Relaxed point defects in SbIn3Rh4Ir2S4 (P2)

Each is one defect in a periodic cell, named by the atoms that it adds and removes. Nearby atoms may have rearranged, and its site needn't be the most stable one. Unless it was free, the lattice is the bulk crystal's, which may come from another functional.

One interstitial S atom (In12Ir8Rh16S17Sb4, charge +3, atomic moments summing to 0.9 μB), loosely relaxed in r2SCAN:
57
Lattice="-6.5023 0 9.1092 3.2623 -5.6418 9.1132 3.2623 5.6418 9.1132" pbc="T T T"
S -0.091 -0.359 2.933
Rh -0.631 1.404 4.331
Rh 1.521 -0.319 4.689
In -0.064 -0.101 6.875
S 1.605 -2.811 7.482
S -3.245 0.068 7.483
S 1.61 2.804 7.604
Rh 0.722 -4.146 9.128
In -1.621 -2.771 9.097
Ir -4.23 -1.28 9.079
Ir 0.969 -1.328 9.149
Rh -1.629 -0.047 9.091
Sb 3.247 0.007 9.095
Rh 3.271 2.612 9.139
Rh 0.698 1.464 9.169
S -0.033 -0.011 10.736
In 1.668 -2.798 11.35
In -3.096 -0.151 11.323
In 1.542 2.797 11.385
S 3.294 0.014 12.047
S -1.583 -2.801 12.064
S -1.72 2.85 12.062
S -4.976 1.579 12.541
Rh -2.736 1.508 13.618
Rh 2.433 1.468 13.579
Rh -2.458 -4.124 13.702
Rh 0.078 -3.006 13.664
Ir -2.28 -1.304 13.686
Ir 2.368 -1.341 13.685
Sb 0.023 -0.071 13.67
Rh 4.883 0.112 13.683
Rh -0.131 2.504 13.687
In 4.866 2.743 13.678
Sb -0.036 -5.615 13.765
Ir 2.126 4.232 13.751
In 4.942 -2.372 14.286
S 1.766 -2.945 15.224
S -3.296 0.013 15.306
S 1.501 2.689 15.308
In -1.564 -2.779 15.935
In 3.213 0.095 15.968
In -1.624 2.856 15.958
S 0.08 0.118 16.526
Ir -0.923 -1.224 18.093
Rh -0.67 -4.074 18.157
Rh -3.222 -3.014 18.169
In 1.647 -2.743 18.225
Rh 1.631 -0.022 18.222
Sb 6.501 0.021 18.166
Rh -0.69 1.529 18.167
Ir 4.203 -1.301 18.272
S -1.576 -2.664 19.69
S -1.584 2.827 19.82
S 3.222 0.058 19.856
In 0.032 0.06 20.486
Ir 0.969 -1.285 22.828
S 0.017 0.102 24.428

Rh in place of one In atom (In11Ir8Rh17S16Sb4, charge +2), relaxed in r2SCAN:
56
Lattice="-6.5023 0 9.1092 3.2623 -5.6418 9.1132 3.2623 5.6418 9.1132" pbc="T T T"
S -0.032 0.101 2.948
Ir -0.97 -1.303 4.524
Sb -3.273 -0.001 4.584
In 0.06 -0.052 6.818
S -3.225 0.043 7.437
S 1.635 -2.83 7.547
S 1.654 2.807 7.459
In -1.606 -2.757 9.114
Rh -1.634 -0.005 9.069
Rh 0.689 1.501 9.063
Rh 3.257 2.583 9.097
Rh 0.722 -4.176 9.192
Ir 0.957 -1.306 9.169
Sb 3.277 -0.027 9.176
S -0.047 0.083 10.714
In -3.247 0.019 11.354
In 1.649 2.83 11.366
In 1.638 -2.806 11.451
S -1.606 2.833 11.958
S -1.537 -2.826 12.081
S 3.253 -0.018 12.076
In -4.868 -2.77 13.632
Rh -4.878 -0.037 13.613
Rh -2.512 1.49 13.621
Rh 2.563 1.498 13.637
Rh 0.012 2.606 13.615
Rh -2.508 -4.163 13.678
Ir -2.298 -1.322 13.653
Ir 2.296 -1.329 13.731
Rh 4.889 -0.052 13.656
Sb -0.005 -0.003 13.683
Rh 2.574 -4.12 13.757
Rh 0.035 -3.025 13.783
S -3.269 0.05 15.244
S 1.629 2.825 15.256
S 1.655 -2.815 15.468
In -1.707 -2.791 15.929
In 3.303 0.079 15.925
In -1.624 2.828 15.898
S 0.015 0.054 16.545
Rh 1.647 -2.762 17.811
Rh -0.659 -4.117 18.126
Ir -0.891 -1.335 18.136
Rh 1.632 -0.081 18.138
Ir -0.957 4.348 18.148
Ir 4.177 -1.359 18.17
Sb 6.495 -0.014 18.209
Rh -0.669 1.506 18.178
Rh -3.216 -3.051 18.276
S -1.507 -2.811 19.811
S 3.188 -0.063 19.819
S -1.593 2.838 19.8
In 0.034 0.039 20.477
Ir 0.962 -1.339 22.742
In -1.597 -2.774 22.767
S 0 0.002 24.371

Rh in place of one In atom (In11Ir8Rh17S16Sb4, charge -2), relaxed in r2SCAN:
56
Lattice="-6.5023 0 9.1092 3.2623 -5.6418 9.1132 3.2623 5.6418 9.1132" pbc="T T T"
Sb -0.013 0.026 0.139
S -0.01 0.115 2.924
Rh -0.68 1.44 4.667
In 0.021 -0.034 6.794
S 1.641 -2.843 7.428
S -3.318 0.03 7.455
S 1.691 2.879 7.479
Ir 0.919 -1.344 8.985
Rh -1.65 -0.061 9.041
Rh 0.747 -4.166 9.056
In -1.598 -2.782 9.107
Sb 3.218 -0.057 9.063
Rh 0.721 1.48 9.057
Rh -3.949 1.484 9.153
Ir 0.997 4.32 9.167
S -0.115 0.137 10.665
In -3.215 0.008 11.375
In 1.653 2.788 11.362
Rh 0.932 -1.549 11.725
S -1.284 -2.649 11.969
S 3.024 -0.183 11.981
S -1.578 2.751 12.052
Rh -2.437 -4.154 13.534
Rh -4.857 -0.097 13.593
Rh 2.529 1.413 13.574
Ir 2.326 4.292 13.571
Sb 0.019 5.617 13.637
Ir -2.251 -1.357 13.655
Rh -2.517 1.456 13.7
Rh 0.024 2.587 13.699
In -4.857 2.82 13.677
Ir -2.284 4.293 13.653
Sb 0.071 -0.061 13.8
Rh 0.05 -3.071 13.883
Ir 2.456 -1.405 13.953
S -3.28 -0.044 15.242
S 1.721 2.796 15.226
S 1.691 -2.929 15.415
In -1.647 -2.859 15.946
In -1.615 2.834 15.942
In 3.324 0.071 15.996
S 0.066 0.012 16.647
Rh -3.22 -3.035 18.105
Ir -0.943 -1.334 18.214
Rh -0.66 1.493 18.191
Rh -3.221 2.544 18.219
Ir -0.962 4.311 18.208
In 1.64 -2.783 18.263
Rh 1.666 -0.063 18.273
S -1.693 -2.823 19.826
S -1.596 2.79 19.822
S 3.301 0.076 19.859
In 0.028 -0.008 20.461
Rh -1.639 -0.09 22.622
In -1.59 2.809 22.64
S -0.037 0.084 24.214

Rh in place of one In atom (In11Ir8Rh17S16Sb4, charge -4), relaxed in r2SCAN:
56
Lattice="-6.5023 0 9.1092 3.2623 -5.6418 9.1132 3.2623 5.6418 9.1132" pbc="T T T"
S -0.036 0.116 2.921
Rh -0.699 1.465 4.643
In -0.003 0.008 6.79
S 1.623 -2.821 7.404
S -3.317 0.043 7.477
S 1.689 2.884 7.473
Ir 0.91 -1.324 8.96
Rh -1.65 -0.041 9.044
Sb 3.242 -5.618 9.117
In -1.603 -2.767 9.093
Sb 3.199 -0.059 9.103
Rh 0.723 1.486 9.065
Ir 0.982 4.323 9.159
S -0.094 0.118 10.673
In -3.234 0.008 11.37
In 1.647 2.796 11.367
Rh 0.772 -1.671 11.664
S -1.367 -2.757 12.03
S -1.594 2.779 12.048
S 3.27 -0.097 12.073
Rh -2.485 -4.152 13.592
In -4.852 -2.796 13.583
Ir -2.303 -1.356 13.632
Rh -4.885 -0.07 13.603
Rh 2.569 1.454 13.601
Ir 2.298 4.307 13.588
Sb 0.013 -5.628 13.659
Sb 0.063 -0.104 13.681
Rh -2.546 1.472 13.675
Rh 0.019 2.534 13.658
Ir -2.255 4.303 13.66
Ir 2.453 -1.37 13.841
Rh 0.016 -3.051 13.887
S -3.287 -0.019 15.242
S 1.67 2.798 15.24
S 1.703 -2.866 15.404
In -1.607 2.809 15.933
In -1.652 -2.862 15.955
In 3.305 0.032 15.972
S 0.039 0.002 16.641
Rh -3.254 -3.013 18.107
Rh 3.988 1.49 18.148
In 1.626 -2.791 18.241
Ir -0.958 -1.323 18.243
Rh -0.658 1.494 18.196
Rh -3.224 2.552 18.219
Ir -0.956 4.301 18.214
Rh -0.728 -4.153 18.265
Rh 1.655 -0.071 18.25
S -1.741 -2.817 19.839
S 3.294 0.093 19.839
S -1.609 2.787 19.834
In 0.042 0.022 20.493
In -1.607 -2.78 22.779
Rh -1.565 -0.011 22.759
S 0.052 0.026 24.395

Rh in place of one In atom (In11Ir8Rh17S16Sb4, charge +1, atomic moments summing to 1.1 μB), relaxed in r2SCAN:
56
Lattice="-6.5023 0 9.1092 3.2623 -5.6418 9.1132 3.2623 5.6418 9.1132" pbc="T T T"
S -0.03 0.1 2.948
Ir -0.965 -1.304 4.524
Sb -3.271 -0.005 4.595
In 0.059 -0.047 6.821
S -3.223 0.028 7.443
S 1.634 -2.829 7.537
S 1.656 2.815 7.469
In -1.612 -2.76 9.111
Rh -1.632 -0.004 9.071
Rh 0.693 1.499 9.063
Rh 3.256 2.586 9.111
Rh 0.717 -4.169 9.185
Ir 0.961 -1.305 9.159
Sb 3.27 -0.024 9.182
S -0.043 0.079 10.712
In 1.636 -2.81 11.445
In -3.245 0.02 11.353
In 1.64 2.833 11.362
S -1.611 2.835 11.959
S -1.536 -2.825 12.079
S 3.252 -0.017 12.07
In -4.867 -2.769 13.631
Rh -4.876 -0.038 13.619
Rh -2.514 1.492 13.623
Rh 2.566 1.497 13.63
Rh 0.012 2.611 13.615
Rh -2.511 -4.164 13.673
Ir -2.3 -1.323 13.652
Ir 2.291 -1.326 13.725
Sb -0.008 0 13.682
Rh 2.58 -4.121 13.755
Rh 0.036 -3.039 13.779
S -3.267 0.05 15.244
S 1.631 2.82 15.252
S 1.657 -2.816 15.458
In -1.704 -2.793 15.934
In 3.304 0.081 15.925
In -1.628 2.831 15.906
S 0.02 0.057 16.549
Rh 1.637 -2.77 17.783
Rh -0.669 -4.135 18.122
Ir -0.894 -1.325 18.147
Rh 1.637 -0.094 18.136
Ir 4.189 -1.342 18.181
Sb 6.496 -0.006 18.234
Rh -0.675 1.502 18.178
Ir -0.954 4.343 18.164
Rh -3.214 -3.037 18.268
S -1.509 -2.819 19.803
S 3.19 -0.053 19.822
S -1.591 2.833 19.809
In 0.042 0.034 20.473
Ir 0.964 -1.336 22.75
In -1.598 -2.773 22.768
Rh -1.614 -0.052 22.756
S -0.007 0.008 24.369

Rh in place of one In atom (In11Ir8Rh17S16Sb4, charge -3, atomic moments summing to 0.9 μB), relaxed in r2SCAN:
56
Lattice="-6.5023 0 9.1092 3.2623 -5.6418 9.1132 3.2623 5.6418 9.1132" pbc="T T T"
S -0.032 0.12 2.923
Rh -0.69 1.463 4.653
In 0.005 -0.008 6.791
S 1.633 -2.833 7.413
S -3.318 0.041 7.469
S 1.69 2.876 7.477
Ir 0.904 -1.34 8.971
Rh -1.655 -0.046 9.05
In -1.607 -2.773 9.089
Sb 3.202 -0.059 9.093
Rh 0.719 1.481 9.066
Sb 3.241 -5.608 9.198
Ir 0.988 4.323 9.159
S -0.102 0.116 10.669
In -3.231 0.013 11.371
In 1.645 2.795 11.367
Rh 0.834 -1.641 11.695
S -1.34 -2.703 12.001
S 3.172 -0.122 12.038
S -1.592 2.775 12.048
Rh -2.462 -4.155 13.576
Ir -2.284 -1.35 13.647
Rh -4.876 -0.077 13.592
Rh 2.557 1.447 13.595
Ir 2.307 4.306 13.583
Sb 0.064 -0.08 13.734
Rh -2.537 1.47 13.683
Rh 0.016 2.559 13.672
Ir -2.278 4.301 13.658
Sb 0.012 5.635 13.657
Rh 0.026 -3.063 13.886
Ir 2.444 -1.379 13.888
S -3.292 -0.022 15.24
S 1.685 2.802 15.235
S 1.691 -2.89 15.408
In -1.617 2.822 15.937
In -1.655 -2.845 15.955
In 3.308 0.043 15.98
S 0.049 0.01 16.645
Rh -3.242 -3.015 18.114
Ir -0.954 -1.324 18.233
Rh -0.664 1.497 18.194
Rh 3.994 1.483 18.154
Rh -3.226 2.547 18.225
Ir -0.965 4.309 18.208
Rh -0.715 -4.15 18.26
In 1.63 -2.785 18.252
Rh 1.656 -0.063 18.264
S -1.717 -2.818 19.836
S 3.297 0.086 19.848
S -1.604 2.793 19.831
In 0.033 0.013 20.477
Rh -1.595 -0.04 22.684
In -1.588 2.835 22.678
In -1.606 -2.792 22.779
S 0.003 0.059 24.313

Rh in place of one Sb atom (In12Ir8Rh17S16Sb3, charge -2), relaxed in r2SCAN:
56
Lattice="-6.5023 0 9.1092 3.2623 -5.6418 9.1132 3.2623 5.6418 9.1132" pbc="T T T"
S 0.022 0.016 2.884
Ir -0.941 -1.32 4.53
In 1.615 -2.766 4.563
Sb -3.245 -0.006 4.577
In 0.021 0.022 6.835
S 1.594 -2.817 7.483
S -3.198 0.017 7.466
S 1.633 2.849 7.472
Ir -4.045 -1.394 9.048
Rh 0.722 -4.159 9.12
Ir 0.976 -1.314 9.129
Rh -1.615 -0.005 9.097
Rh 0.732 1.525 9.124
Rh 3.249 2.74 9.087
In -1.626 -2.791 9.188
Sb 3.273 0.029 9.161
S -0.001 0.046 10.72
In 1.689 -2.832 11.342
In -3.285 0.04 11.346
In 1.656 2.874 11.355
S -1.653 -2.841 12.074
S 3.347 0.034 12.065
S -1.647 2.875 12.065
Rh 2.566 -4.162 13.613
Ir 2.328 -1.331 13.633
Rh -4.877 -0.054 13.646
Sb 0.014 -0.004 13.618
Rh 2.558 1.49 13.621
Rh 0.006 -3.046 13.658
In 4.88 -2.77 13.664
Ir -2.286 -1.3 13.678
Rh -2.547 1.52 13.688
Rh 0.013 2.612 13.653
Rh -2.561 -4.138 13.766
Rh 4.902 -0.052 13.772
Ir -2.278 4.354 13.754
S 1.646 -2.835 15.258
S -3.269 0.044 15.279
S 1.641 2.812 15.269
In -1.584 -2.759 15.948
In 3.207 0.014 15.97
In -1.582 2.8 15.976
S 0.034 0.03 16.646
Rh -0.8 -4.229 18.129
Rh -3.255 -2.998 18.12
In 1.59 -2.781 18.223
Ir -0.932 -1.369 18.24
Ir 4.21 -1.308 18.168
Rh 1.642 -0.049 18.3
Rh -0.76 1.452 18.28
S -1.685 -2.92 19.803
S 3.328 0.011 19.833
S -1.628 2.91 19.812
In 0.014 0.016 20.541
S 0.012 0.032 24.534
Rh 0.056 -0.053 26.759

Rh in place of one Sb atom (In12Ir8Rh17S16Sb3, charge -1, atomic moments summing to 1.1 μB), relaxed in r2SCAN:
56
Lattice="-6.5023 0 9.1092 3.2623 -5.6418 9.1132 3.2623 5.6418 9.1132" pbc="T T T"
S 0.028 0.02 2.882
Ir -0.94 -1.32 4.523
Rh 1.623 -0.051 4.542
In 1.617 -2.769 4.564
Sb -3.243 -0.005 4.568
In 0.022 0.016 6.823
S 1.591 -2.816 7.48
S -3.2 0.025 7.453
S 1.629 2.848 7.47
Rh 0.738 -4.16 9.121
Ir 0.974 -1.311 9.128
Rh -1.614 -0.031 9.084
Rh 0.73 1.517 9.116
In -1.627 -2.794 9.172
S -0.009 0.045 10.72
In 1.684 -2.826 11.35
In -3.277 0.032 11.353
In 1.653 2.878 11.356
S -1.657 -2.856 12.08
S 3.354 0.027 12.069
S -1.648 2.875 12.069
Rh 2.562 -4.164 13.61
Ir 2.326 -1.332 13.636
Sb 0.014 -0.005 13.61
Rh 2.557 1.489 13.614
Rh 0.007 -3.045 13.659
In 4.879 -2.771 13.664
Ir -2.287 -1.301 13.669
Rh -2.55 1.518 13.685
Rh 0.012 2.61 13.651
Rh -2.557 -4.143 13.78
Rh 4.905 -0.053 13.78
Ir -2.273 4.35 13.755
S 1.648 -2.838 15.261
S -3.265 0.039 15.276
S 1.649 2.81 15.263
In -1.579 -2.749 15.945
In 3.202 0.011 15.966
In -1.565 2.782 15.962
S 0.032 0.039 16.646
Rh -0.786 -4.225 18.139
Rh -3.257 -2.993 18.119
Ir -0.848 4.289 18.145
In 1.596 -2.779 18.224
Ir -0.93 -1.361 18.244
Ir 4.207 -1.315 18.178
Rh -3.248 2.725 18.187
Sb -3.225 0.023 18.259
Rh 1.645 -0.045 18.293
Rh -0.74 1.47 18.288
S -1.683 -2.916 19.803
S 3.326 0.014 19.834
S -1.634 2.924 19.813
In 0.016 0.02 20.552
S 0.015 0.023 24.55
Rh 0.038 -0.041 26.822

Rh in place of one Sb atom (In12Ir8Rh17S16Sb3, charge +1, atomic moments summing to 1 μB), relaxed in r2SCAN:
56
Lattice="-6.5023 0 9.1092 3.2623 -5.6418 9.1132 3.2623 5.6418 9.1132" pbc="T T T"
S 0.021 0.016 2.868
Ir -0.941 -1.316 4.521
Rh 1.613 -0.041 4.533
In 1.621 -2.766 4.555
Sb -3.246 0 4.582
In 0.025 0.018 6.813
S 1.578 -2.82 7.486
S -3.206 0.03 7.456
S 1.62 2.842 7.466
Ir -4.146 -1.332 9.039
Rh 0.76 -4.182 9.13
Ir 0.969 -1.324 9.146
Rh -1.611 -0.036 9.082
Rh 0.749 1.491 9.101
In -1.624 -2.792 9.175
S -0.011 0.043 10.727
In 1.675 -2.819 11.362
In -3.27 0.027 11.36
In 1.652 2.878 11.358
S -1.652 -2.86 12.085
S 3.362 0.027 12.073
S -1.646 2.873 12.074
Rh 2.555 -4.168 13.596
Ir 2.332 -1.329 13.641
Sb 0.015 -0.011 13.616
Rh 2.556 1.492 13.611
Rh 0.01 -3.031 13.666
In 4.874 -2.768 13.66
Ir -2.289 -1.299 13.662
Rh -2.556 1.517 13.679
Rh 0.01 2.597 13.66
Rh -2.549 -4.151 13.78
Rh 4.908 -0.048 13.786
Ir -2.283 4.342 13.755
S 1.662 -2.842 15.261
S -3.276 0.04 15.271
S 1.656 2.817 15.265
In -1.569 -2.738 15.938
In 3.194 0.012 15.957
In -1.555 2.774 15.955
S 0.027 0.048 16.636
Rh -3.25 -3.035 18.099
Rh -0.765 -4.21 18.163
In 1.618 -2.78 18.213
Ir -0.937 -1.347 18.243
Ir 4.196 -1.325 18.175
Rh -3.241 2.722 18.169
Sb -3.226 0.027 18.252
Rh 1.643 -0.036 18.277
Rh -0.722 1.478 18.3
S -1.683 -2.891 19.798
S 3.309 0.004 19.84
S -1.64 2.925 19.814
In 0.015 0.033 20.561
S 0.016 0.018 24.555
Rh 0.027 -0.031 26.844

Ir in place of one In atom (In11Ir9Rh16S16Sb4, charge +2), relaxed in r2SCAN:
56
Lattice="-6.5023 0 9.1092 3.2623 -5.6418 9.1132 3.2623 5.6418 9.1132" pbc="T T T"
S -0.04 0.113 2.965
Ir -0.965 -1.301 4.542
Sb -3.268 -0.004 4.617
Rh -0.686 1.523 4.683
In 0.075 -0.065 6.831
S -3.227 0.037 7.448
S 1.667 2.798 7.464
S 1.639 -2.825 7.558
In -1.597 -2.749 9.127
Ir -4.214 -1.289 9.051
Rh -1.631 0.024 9.076
Rh 0.682 1.501 9.068
Rh 3.256 2.59 9.119
Rh 0.727 -4.188 9.194
Ir 0.953 -1.31 9.187
Sb 3.283 -0.031 9.212
S -0.045 0.084 10.729
In -3.257 0.016 11.368
In 1.653 2.844 11.379
In 1.637 -2.819 11.47
S -1.603 2.838 11.966
S -1.53 -2.838 12.099
S 3.255 -0.028 12.09
In -4.869 -2.765 13.635
Rh -4.878 -0.028 13.628
Rh -2.508 1.49 13.628
Rh 2.564 1.497 13.639
Rh 0.016 2.612 13.623
Rh -2.513 -4.164 13.699
Ir -2.3 -1.324 13.656
Rh 4.886 -0.057 13.671
Sb -0.01 0.002 13.669
Rh 0.032 -3.035 13.812
Ir 2.288 -1.326 13.752
S -3.262 0.05 15.253
S 1.632 2.817 15.267
S 1.651 -2.813 15.497
In -1.723 -2.781 15.939
In 3.298 0.097 15.927
In -1.619 2.819 15.911
S 0.004 0.068 16.553
Ir 1.65 -2.764 17.799
Rh -0.638 -4.106 18.134
Ir -0.87 -1.344 18.148
Rh 1.631 -0.106 18.138
Ir 4.135 -1.381 18.162
Sb 6.484 -0.025 18.176
Rh -0.657 1.508 18.209
Rh -3.208 -3.06 18.279
S -1.509 -2.818 19.824
S 3.186 -0.064 19.829
S -1.594 2.846 19.818
In 0.038 0.045 20.498
In -1.594 -2.777 22.775
Ir 0.969 -1.337 22.757
S -0.004 -0.005 24.384

Ir in place of one In atom (In11Ir9Rh16S16Sb4, charge -2), relaxed in r2SCAN:
56
Lattice="-6.5023 0 9.1092 3.2623 -5.6418 9.1132 3.2623 5.6418 9.1132" pbc="T T T"
S 0.357 -0.105 2.886
Ir -0.879 -1.331 4.467
In 1.595 -2.786 4.714
Rh 1.606 0.098 4.865
In -0.065 0.079 6.863
S -3.212 0.009 7.391
S 1.662 -2.753 7.518
S 1.549 2.832 7.512
Ir -4.159 -1.3 9.029
Rh -1.62 -0.028 8.999
Rh 0.731 -4.115 9.1
In -1.606 -2.742 9.077
Rh 3.235 2.599 9.094
Ir 0.987 -1.282 9.179
Sb -6.469 0.009 9.196
Rh 0.693 1.517 9.19
S -0.11 0.022 10.736
In 1.677 -2.783 11.359
In 1.638 2.847 11.38
Ir -3.967 -1.206 11.785
S -1.848 -2.59 11.985
S 3.317 0.041 12.04
S -1.694 2.768 12.056
Sb 0.063 -5.591 13.518
Rh 2.514 -4.211 13.488
Rh -2.522 -4.09 13.623
Rh -0.005 -2.989 13.551
Ir 2.355 -1.338 13.622
Sb 0.032 0.001 13.621
Rh 2.553 1.482 13.636
Rh 0.009 2.622 13.601
In 4.87 -2.765 13.669
Rh -2.527 1.537 13.804
Ir -2.253 -1.271 13.89
S 1.651 -2.853 15.214
S 1.634 2.858 15.219
S -3.203 0.09 15.428
In -1.521 -2.831 15.929
In 3.293 0.014 15.926
In -1.596 2.889 15.923
S 0.099 -0.067 16.568
Rh -0.702 -4.16 18.043
Rh -0.649 1.47 18.098
In 1.619 -2.787 18.23
Ir -0.892 -1.336 18.243
Ir 4.242 -1.282 18.241
Sb -3.209 -0.019 18.224
Rh 1.669 -0.05 18.212
Rh -3.21 -3.015 18.252
S -1.573 2.762 19.708
S -1.519 -2.931 19.81
S 3.27 0.08 19.828
In 0.033 0.031 20.483
Ir 1.02 -1.271 22.747
Rh -1.584 -0.028 22.781
S 0.059 0.074 24.36

Ir in place of one In atom (In11Ir9Rh16S16Sb4, charge -4), loosely relaxed in r2SCAN:
56
Lattice="-6.5023 0 9.1092 3.2623 -5.6418 9.1132 3.2623 5.6418 9.1132" pbc="T T T"
Sb -0.035 0.02 0.11
S -0.295 0.286 2.861
Ir -0.931 -1.264 4.493
Rh -0.656 1.576 4.815
In 0.101 0.021 6.813
S 1.66 -2.853 7.41
S 1.68 2.741 7.479
S -3.223 0.092 7.568
Rh 0.764 -4.156 9.035
Ir 0.945 -1.332 8.956
In -1.568 -2.768 9.124
Ir -4.229 -1.289 9.099
Sb 3.223 -0.041 9.103
Rh -1.613 -0.047 9.177
Rh 0.735 1.467 9.173
S 0.072 -0.096 10.719
In -3.246 0.034 11.365
In 1.648 2.851 11.37
Ir 0.873 -4.078 11.759
S -1.337 -2.866 11.996
S 3.237 -0.024 12.034
S -1.578 2.834 12.049
In -4.831 -2.724 13.529
Ir -2.325 -1.344 13.542
Rh -4.92 0.007 13.472
Rh -2.44 -4.144 13.612
Rh 2.609 1.529 13.594
Sb 0.01 -0.031 13.674
Rh -2.52 1.487 13.668
Rh 0.049 2.603 13.656
Ir -2.282 4.317 13.67
Sb 0.023 -5.557 13.774
Ir 2.373 -1.285 13.758
Rh 0.019 -2.828 13.99
S -3.322 -0.001 15.21
S 1.704 2.855 15.235
S 1.707 -2.691 15.451
In 3.31 0.074 15.912
In -1.599 2.839 15.927
In -1.678 -2.786 15.98
S -0.029 0.045 16.573
Rh -3.226 -3.018 18.124
Ir 4.238 -1.34 18.13
Rh 1.655 -0.034 18.143
Ir -0.958 -1.285 18.246
Rh -0.63 1.541 18.182
Rh -3.209 2.552 18.207
Rh -0.677 -4.109 18.29
In 1.653 -2.773 18.279
S 3.186 -0.169 19.803
S -1.595 2.814 19.823
S -1.711 -2.783 19.858
In 0.06 0.046 20.47
In -1.584 -2.75 22.739
Rh -1.58 -0.015 22.702
S 0.01 0.077 24.332

Ir in place of one In atom (In11Ir9Rh16S16Sb4, charge +1, atomic moments summing to 1 μB), relaxed in r2SCAN:
56
Lattice="-6.5023 0 9.1092 3.2623 -5.6418 9.1132 3.2623 5.6418 9.1132" pbc="T T T"
S -0.041 0.113 2.966
Ir -0.962 -1.303 4.541
Sb -3.269 -0.007 4.62
Rh -0.682 1.523 4.683
In 0.075 -0.06 6.834
S 1.642 -2.828 7.55
S -3.228 0.025 7.452
S 1.673 2.807 7.473
In -1.606 -2.75 9.121
Ir -4.215 -1.291 9.066
Rh -1.629 0.025 9.076
Rh 0.691 1.5 9.067
Rh 3.256 2.587 9.133
Rh 0.718 -4.179 9.19
Ir 0.96 -1.31 9.175
Sb 3.275 -0.028 9.219
S -0.04 0.081 10.723
In -3.255 0.015 11.365
In 1.647 2.844 11.373
In 1.634 -2.822 11.464
S -1.606 2.839 11.964
S -1.528 -2.836 12.097
S 3.251 -0.027 12.085
In -4.867 -2.765 13.638
Rh -4.875 -0.031 13.629
Rh -2.509 1.491 13.627
Rh 2.566 1.497 13.636
Rh 0.016 2.614 13.622
Rh -2.514 -4.165 13.695
Ir -2.3 -1.325 13.657
Ir 2.284 -1.325 13.748
Rh 4.887 -0.057 13.661
Sb -0.011 0.004 13.674
Rh 0.033 -3.043 13.812
S -3.262 0.052 15.252
S 1.631 2.816 15.262
S 1.654 -2.813 15.49
In -1.722 -2.787 15.946
In 3.303 0.1 15.928
In -1.621 2.823 15.92
S 0.008 0.069 16.556
Ir 1.641 -2.77 17.769
Rh -0.647 -4.122 18.131
Rh 1.635 -0.114 18.132
Ir 4.144 -1.365 18.168
Ir -0.877 -1.332 18.156
Sb 6.48 -0.018 18.227
Rh -0.661 1.503 18.205
Rh -3.204 -3.046 18.277
S -1.509 -2.823 19.817
S 3.184 -0.056 19.829
S -1.588 2.838 19.825
In 0.044 0.043 20.49
In -1.595 -2.777 22.777
Ir 0.969 -1.336 22.76
S -0.009 -0.002 24.383

Ir in place of one In atom (In11Ir9Rh16S16Sb4, charge -1, atomic moments summing to 0.9 μB), relaxed in r2SCAN:
56
Lattice="-6.5023 0 9.1092 3.2623 -5.6418 9.1132 3.2623 5.6418 9.1132" pbc="T T T"
S 0.347 -0.126 2.867
Ir -0.882 -1.33 4.48
In 1.59 -2.787 4.726
Rh 1.596 0.094 4.863
In -0.07 0.047 6.872
S -3.209 0.016 7.406
S 1.664 -2.749 7.515
S 1.581 2.828 7.517
Ir -4.159 -1.298 9.03
Rh -1.618 -0.03 9.013
Rh 0.737 -4.118 9.092
In -1.596 -2.742 9.07
Sb -6.474 0.01 9.147
Rh 3.235 2.618 9.118
Ir 0.987 -1.28 9.178
Rh 0.696 1.515 9.181
S -0.098 0.025 10.739
In 1.681 -2.782 11.347
In 1.628 2.85 11.38
Ir -3.955 -1.191 11.793
S -1.898 -2.594 11.974
S 3.317 0.042 12.043
S -1.697 2.765 12.053
Sb 0.058 -5.59 13.504
Rh 2.538 -4.203 13.472
Rh -0.009 -2.977 13.54
Rh -2.528 -4.085 13.642
Ir 2.35 -1.343 13.626
Sb 0.043 0.007 13.619
Rh 2.548 1.48 13.644
Rh 0.005 2.619 13.598
In 4.885 -2.762 13.659
Rh -2.526 1.531 13.802
Ir -2.22 -1.265 13.906
S 1.639 -2.885 15.166
S 1.623 2.858 15.222
S -3.212 0.087 15.417
In -1.535 -2.843 15.942
In 3.287 0.016 15.921
In -1.591 2.885 15.927
S 0.088 -0.042 16.58
Rh -0.691 -4.154 18.06
Rh -0.633 1.48 18.121
Rh -3.204 -3.013 18.241
Ir -0.894 -1.326 18.246
Ir 4.227 -1.289 18.222
Rh 1.674 -0.058 18.201
Sb -3.213 -0.01 18.241
In 1.623 -2.789 18.251
S -1.571 2.767 19.727
S -1.528 -2.915 19.814
S 3.274 0.082 19.823
In 0.037 0.025 20.488
Ir 1.02 -1.274 22.741
Rh -1.586 -0.033 22.784
S 0.058 0.062 24.361
